Relaxed surfaces of Zr2Se (Pnnm)

Miller indices refer to the conventional cell with roughly a = 12.6 Å, b = 15.8 Å, c = 3.6 Å. A slab's termination, or an adsorbate's site, needn't be the most stable one. Unless it was free, the lattice is the bulk crystal's, which may come from another functional.

A (231) slab (48 Se and 96 Zr atoms), relaxed in r2SCAN+rVV10:
144
Lattice="14.573 0 0 5.3774 18.3977 0 0 0 25.7032" pbc="T T F"
Se 13.501 2.058 7.492
Se 14.408 17.798 7.561
Se 2.772 2.782 7.763
Zr 12.023 4.361 7.769
Zr 10.95 1.323 7.944
Zr 15.048 4.28 7.885
Se 9.347 3.819 8.025
Zr 4.219 5.181 8.106
Se 11.837 13.501 8.068
Se 5.411 0.184 8.189
Zr 7.691 1.644 8.431
Zr 5.882 7.576 8.424
Zr 13.996 15.213 8.459
Zr 16.687 16.622 8.622
Zr 9.103 13.137 8.653
Zr 11.479 10.81 8.9
Zr 10.394 15.898 8.932
Zr 8.308 10.257 8.99
Se 4.533 15.305 8.951
Zr 19.362 18.062 8.978
Zr 2.852 0.315 9.106
Se 16.288 6.372 9.128
Zr 5.978 12.913 9.071
Se 5.547 10.227 9.225
Zr 14.118 12.221 9.153
Zr 7.258 15.754 9.157
Se 8.411 7.477 9.393
Zr 3.296 8.504 9.439
Zr 4.897 2.671 9.548
Zr 17.038 13.655 9.524
Se 16.516 10.977 9.551
Zr 7.117 4.935 9.655
Zr 13.576 5.968 9.84
Se 11.975 8.284 9.86
Zr 14.526 9.186 9.91
Zr 13.238 2.931 10.187
Zr 10.452 5.784 10.156
Se 11.815 0.503 10.325
Zr 10.049 2.736 10.447
Zr 2.016 3.774 10.4
Zr 14.569 18.047 10.437
Se 12.54 16.204 10.505
Se 0.821 1.291 10.612
Se 7.371 2.497 10.931
Zr 4.238 5.964 10.887
Se 9.907 11.741 10.861
Zr 11.935 13.603 10.909
Zr 5.932 0.171 10.981
Se 9.058 16.964 11.034
Zr 6.357 8.412 11.275
Zr 14.935 14.938 11.278
Zr 9.723 9.052 11.413
Zr 4.06 11.323 11.38
Zr 7.238 11.482 11.438
Zr 8.609 14.26 11.5
Zr 17.728 16.495 11.502
Zr 5.45 14.207 11.653
Zr 12.413 10.612 11.776
Zr 6.45 17.242 11.823
Zr 16.048 6.997 11.918
Se 14.564 4.701 12.076
Se 3.759 8.626 12.058
Zr 15.384 11.931 12.096
Zr 3.171 1.2 12.179
Se 17.384 13.873 12.193
Se 6.648 5.847 12.275
Zr 12.707 7.498 12.487
Zr 5.384 3.405 12.572
Zr 11.902 4.417 12.585
Se 14.79 9.305 12.563
Se 10.1 6.665 12.74
Zr 8.755 4.217 12.776
Zr 11.429 1.334 12.927
Se 15.461 17.283 12.963
Zr 8.282 1.134 13.118
Zr 14.799 2.146 13.131
Se 10.771 14.644 13.141
Zr 12.854 16.451 13.216
Se 18.913 18.101 13.428
Zr 2.44 4.351 13.524
Se 8.177 10.076 13.51
Se 5.62 0.85 13.627
Zr 10.177 12.018 13.607
Se 7.229 15.322 13.645
Zr 9.513 16.952 13.785
Zr 4.538 6.706 13.88
Zr 13.148 13.337 13.927
Zr 5.538 9.741 14.05
Zr 7.833 7.453 14.201
Zr 16.952 9.689 14.204
Zr 3.75 12.467 14.265
Zr 6.928 12.625 14.323
Zr 15.838 14.896 14.29
Zr 10.626 9.01 14.425
Zr 4.631 15.537 14.428
Zr 14.251 5.38 14.722
Se 16.503 6.984 14.669
Se 12.813 3.054 14.773
Zr 13.627 10.346 14.794
Se 15.655 12.208 14.843
Zr 6.75 17.985 14.816
Se 4.79 4.26 15.091
Se 13.021 7.745 15.198
Zr 3.595 1.777 15.303
Zr 10.135 2.815 15.257
Zr 10.992 5.902 15.266
Se 8.368 5.048 15.378
Zr 6.946 2.62 15.516
Zr 15.109 18.164 15.547
Zr 11.035 14.763 15.793
Se 13.586 15.665 15.843
Zr 11.985 17.981 15.863
Zr 13.067 0.616 16.048
Zr 15.287 2.88 16.155
Zr 8.523 10.294 16.18
Se 9.045 12.971 16.152
Zr 7.692 15.444 16.264
Se 17.151 16.471 16.31
Zr 3.73 8.195 16.546
Se 5.441 13.722 16.478
Zr 2.759 5.236 16.597
Zr 5.01 11.036 16.632
Zr 11.444 11.728 16.55
Se 9.273 17.577 16.575
Zr 6.199 5.887 16.725
Zr 17.253 13.692 16.714
Zr 15.167 8.051 16.771
Se 6.455 8.644 16.752
Zr 14.082 13.139 16.803
Zr 8.874 7.327 17.081
Zr 16.458 10.811 17.05
Zr 11.565 8.735 17.244
Zr 12.493 3.907 17.272
Zr 5.106 16.373 17.279
Se 14.773 5.367 17.514
Zr 1.392 0.37 17.597
Se 13.724 10.447 17.635
Se 10.836 1.732 17.678
Zr 5.136 1.271 17.818
Zr 9.234 4.228 17.759
Zr 8.161 1.19 17.935
Se 2.839 2.769 17.94
Se 11.154 6.151 18.142
Se 6.683 3.493 18.211

A (131) slab (48 Se and 96 Zr atoms), relaxed in r2SCAN+rVV10:
144
Lattice="13.1602 0 0 2.9773 18.9348 0 0 0 27.7559" pbc="T T F"
Se 4.807 8.775 7.572
Se 1.414 4.662 8.027
Se 9.145 10.774 8.03
Zr 2.861 6.957 8.078
Se 14.343 9.061 8.56
Zr 14.671 11.823 8.611
Zr 11.737 9.998 8.678
Zr 9.409 8.093 8.795
Se 4.583 18.201 8.902
Zr 2.017 1.99 9.037
Zr 12.264 3.551 9.02
Zr 6.65 10.098 8.982
Zr 4.149 4.287 9.091
Zr 12.818 6.836 9.065
Zr 6.066 6.967 9.196
Se 13.922 17.023 9.241
Zr 7.508 12.996 9.278
Se 10.402 5.6 9.443
Zr 12.327 0.534 9.5
Se 6.848 4.378 9.673
Zr 4.499 12.59 9.844
Zr 9.185 0.124 9.993
Zr 9.21 3.054 10.006
Zr 3.568 9.624 9.991
Zr 5.153 15.735 10.01
Se 10 13.701 10.141
Zr 11.621 15.862 10.156
Zr 6.965 18.328 10.228
Zr 6.047 1.836 10.266
Zr 14.96 14.594 10.342
Se 3.709 6.828 10.509
Zr 12.561 12.646 10.572
Se 9.725 18.068 10.69
Zr 1.701 4.955 10.759
Zr 9.761 10.996 10.752
Se 8.062 8.829 10.973
Se 0.472 2.52 11.09
Se 2.173 11.966 11.111
Zr 13.591 9.777 11.227
Zr 8.446 15.701 11.209
Zr 8.363 6.107 11.382
Zr 10.828 8.016 11.385
Se 6.417 13.89 11.518
Se 13.428 7.052 11.676
Zr 4.218 18.859 11.745
Zr 3.271 2.369 11.825
Zr 11.713 4.87 11.877
Zr 11.22 1.764 11.971
Zr 5.157 5.007 11.96
Zr 5.642 8.182 11.966
Zr 6.534 11.154 11.95
Se 3.314 16.238 11.99
Zr 14.101 17.645 12.027
Se 13.048 15.034 12.264
Se 9.298 3.766 12.588
Zr 8.245 1.135 12.779
Zr 4.03 13.715 12.818
Se 5.892 2.5 12.854
Zr 2.63 7.648 12.896
Zr 3.543 10.589 12.916
Zr 10.65 13.826 12.897
Zr 11.117 17.023 12.922
Zr 5.951 16.393 12.986
Zr 8.022 18.838 13.079
Se 8.897 11.718 13.234
Se 2.739 4.853 13.324
Zr 14.027 12.676 13.324
Zr 11.533 10.755 13.511
Zr 8.844 8.994 13.627
Zr 0.749 2.976 13.698
Se 7.117 6.812 13.8
Se 12.682 0.523 13.886
Se 8.676 16.301 13.87
Se 14.241 10.011 13.956
Zr 12.514 7.83 14.128
Zr 7.449 13.847 14.058
Zr 9.826 6.068 14.245
Zr 7.331 4.148 14.432
Se 5.459 11.97 14.432
Se 12.461 5.105 14.521
Zr 3.153 16.92 14.677
Zr 2.247 0.43 14.77
Zr 4.655 6.234 14.84
Zr 13.218 18.735 14.834
Zr 10.708 2.997 14.859
Zr 4.168 3.108 14.938
Zr 5.568 9.175 14.86
Se 2.306 14.323 14.902
Zr 13.113 15.688 14.977
Se 12.06 13.058 15.168
Se 8.31 1.79 15.492
Zr 10.235 18.113 15.729
Se 4.884 0.585 15.766
Zr 1.664 5.67 15.806
Zr 2.556 8.642 15.79
Zr 3.041 11.817 15.795
Zr 10.139 15.06 15.785
Zr 9.645 11.953 15.878
Zr 4.927 14.454 15.931
Zr 6.958 16.899 16.011
Se 7.93 9.772 16.08
Se 1.781 2.933 16.238
Zr 10.53 8.807 16.371
Zr 12.995 10.716 16.373
Zr 12.913 1.123 16.547
Zr 7.768 7.047 16.529
Se 6.025 4.858 16.645
Se 7.726 14.303 16.666
Se 13.296 7.995 16.783
Zr 11.598 5.828 17.004
Zr 6.497 11.868 16.997
Se 14.61 17.691 17.066
Zr 8.797 4.178 17.184
Se 4.488 9.995 17.247
Zr 6.398 2.23 17.414
Zr 15.311 14.988 17.49
Zr 4.211 17.43 17.528
Zr 9.737 0.961 17.6
Se 11.358 3.123 17.615
Zr 3.045 1.089 17.745
Zr 4.63 7.199 17.765
Zr 12.148 13.77 17.75
Zr 12.174 16.7 17.763
Zr 3.699 4.233 17.912
Se 14.51 12.445 18.083
Se 10.956 11.223 18.313
Zr 9.031 16.289 18.255
Zr 0.69 3.827 18.478
Se 10.413 18.735 18.515
Zr 2.132 9.856 18.56
Zr 8.541 9.987 18.691
Zr 4.049 12.536 18.665
Zr 9.094 13.273 18.736
Zr 6.181 14.833 18.719
Zr 1.548 6.725 18.774
Se 6.592 17.558 18.854
Zr 11.949 8.731 18.961
Zr 6.687 5 19.145
Zr 9.621 6.826 19.077
Se 7.015 7.762 19.196
Se 12.213 6.049 19.726
Zr 5.336 9.866 19.678
Se 6.784 12.162 19.729
Se 3.391 8.048 20.184

A (241) slab (60 Se and 120 Zr atoms), relaxed in r2SCAN+rVV10:
180
Lattice="14.573 0 0 -7.4032 20.1844 0 0 0 27.8867" pbc="T T F"
Zr 4.067 4.511 7.839
Se 10.08 10.611 8.143
Se -1.922 14.95 8.183
Se -0.197 3.626 8.504
Se 2.57 17.714 8.49
Zr 6.579 7.241 8.603
Zr 9.749 7.806 8.63
Zr 7.346 10.182 8.651
Zr -2.339 12.274 8.733
Se 6.641 4.477 8.774
Zr 0.08 16.69 8.824
Se 3.847 7.177 8.903
Se -5.541 15.756 8.924
Se 6.337 18.41 8.924
Zr 5.502 2.002 8.98
Zr 11.833 2.804 8.994
Zr 1.553 5.602 9.02
Zr 4.249 9.9 9.029
Zr -2.219 9.209 9.098
Zr 0.368 13.662 9.111
Zr 0.926 19.907 9.083
Se 2.787 12.305 9.228
Zr 8.642 12.929 9.245
Zr 4.098 19.976 9.193
Zr 8.657 2.709 9.343
Se 10.245 5.136 9.262
Zr -0.025 0.814 9.377
Se 0.154 7.925 9.395
Zr -3.21 17.088 9.42
Se -1.765 19.472 9.352
Zr -1.739 5.956 9.461
Zr 5.5 12.738 9.466
Zr 0.724 10.59 9.618
Zr 3.053 15.045 9.653
Zr 2.488 2.862 9.901
Zr 6.469 15.763 9.85
Zr -6.059 18.082 10.566
Zr 4.589 5.144 10.717
Se 8.158 8.5 10.666
Zr 7.978 5.763 10.925
Se -3.811 13.001 10.871
Zr 10.158 10.36 10.964
Zr 3.59 0.068 11.146
Se 12.685 1.452 11.14
Zr -1.741 14.805 11.067
Se 0.883 15.694 11.13
Zr 2.322 8.029 11.225
Zr 5.507 8.161 11.182
Zr -0.256 3.685 11.265
Zr 2.25 18.135 11.286
Se 7.279 13.704 11.444
Zr 10.06 0.987 11.504
Se 4.815 2.511 11.483
Zr 10.643 7.246 11.47
Zr -1.4 11.62 11.491
Se 4.408 16.447 11.514
Zr -0.929 17.907 11.486
Se 2.009 5.263 11.591
Zr 6.853 10.944 11.601
Zr 6.921 0.797 11.665
Zr 3.694 10.868 11.746
Zr -5.029 15.305 11.653
Zr 5.641 18.907 11.695
Zr 10.949 4.004 11.796
Se 8.309 3.227 11.953
Zr -0.981 8.525 11.969
Zr 1.4 13.129 11.955
Se -3.623 17.637 11.985
Se -1.593 5.856 12.144
Zr 0.65 0.883 12.343
Se 1.069 10.419 12.293
Zr 4.692 13.852 12.341
Zr 6.784 16.133 12.985
Se 6.409 6.521 13.139
Zr 2.795 3.185 13.205
Se 8.975 11.068 13.331
Zr 8.451 8.374 13.43
Zr 6.105 3.827 13.486
Se -0.891 13.739 13.477
Se 3.577 19.559 13.512
Zr 3.721 6.215 13.599
Zr -3.521 12.882 13.566
Zr -5.656 18.292 13.707
Se 3.012 0.526 13.839
Zr 12.459 1.667 13.777
Zr 0.568 6.026 13.811
Zr 0.462 16.157 13.813
Zr 8.841 5.297 13.941
Zr -3.231 9.701 13.946
Se 5.45 11.729 13.905
Zr 0.898 19.224 13.933
Se 0.161 3.269 13.982
Se 2.599 14.472 14.048
Zr -2.691 15.959 13.953
Zr 5.042 8.972 14.075
Zr 7.724 13.331 14.109
Zr -2.254 19.026 14.074
Zr 3.864 16.891 14.18
Zr 9.132 2.116 14.321
Zr 1.889 8.783 14.288
Se 6.502 1.259 14.41
Zr -0.494 11.171 14.401
Se -5.369 15.623 14.375
Zr 11.732 6.624 14.457
Se 11.209 3.93 14.555
Se -0.798 8.478 14.748
Zr 2.815 11.813 14.682
Zr 5.997 19.05 14.901
Zr 0.919 1.146 15.545
Zr 4.961 14.115 15.544
Se 4.542 4.579 15.594
Se 7.204 9.143 15.742
Zr 4.211 1.87 15.931
Zr 6.591 6.474 15.918
Se -2.698 11.771 15.934
Se 1.831 17.546 15.902
Zr 1.917 4.13 16.14
Zr 9.235 10.994 16.09
Zr -1.31 14.202 16.222
Zr 7.14 16.276 16.191
Zr 3.236 19.877 16.233
Zr -1.243 4.055 16.286
Se 3.602 9.735 16.296
Se 12.905 1.294 16.443
Zr 7.011 3.378 16.396
Zr 9.541 7.752 16.417
Se 0.796 12.487 16.403
Zr -4.449 14.011 16.383
Zr -0.864 17.275 16.401
Se -6.2 18.735 16.373
Zr 5.867 11.313 16.622
Zr -4.042 17.048 16.601
Zr 0.104 6.837 16.705
Zr 3.288 6.969 16.662
Se 7.498 13.546 16.747
Zr 2.021 14.93 16.741
Zr 7.351 0.193 16.819
Se -2.676 19.488 16.756
Zr 10.025 4.638 16.923
Se 9.422 1.997 17.015
Zr -2.368 9.235 16.962
Se 12.026 6.498 17.221
Zr 1.022 9.854 17.17
Zr 4.267 17.1 17.32
Zr 3.122 12.136 17.985
Zr 6.311 19.419 18.037
Zr -4.845 20.138 18.234
Zr 4.887 4.408 18.269
Zr 0.111 2.26 18.421
Zr 7.35 9.042 18.425
Se 5.456 7.073 18.492
Zr -3.046 12.289 18.544
Zr 5.636 14.184 18.51
Se -0.027 15.711 18.535
Zr 1.418 18.095 18.466
Zr 11.542 2.07 18.642
Se 9.939 9.863 18.625
Se 2.824 2.693 18.659
Zr 8.683 15.206 18.693
Zr 5.242 1.336 18.775
Zr 7.83 5.789 18.789
Zr -2.719 15.275 18.804
Zr 1.361 5.098 18.857
Zr 4.057 9.396 18.867
Zr 8.351 12.194 18.893
Zr 0.108 12.996 18.907
Se 1.764 7.821 18.984
Se 6.444 16.773 18.963
Se 3.748 19.427 18.963
Se -1.03 10.521 19.113
Zr -1.872 18.493 19.063
Zr 7.949 2.724 19.154
Zr -1.736 4.816 19.236
Zr 10.435 7.192 19.256
Zr -0.968 7.757 19.284
Se 5.807 11.372 19.382
Se -4.363 17.468 19.397
Se 7.533 0.048 19.704
Se 10.103 4.387 19.744
Zr 1.543 10.487 20.048
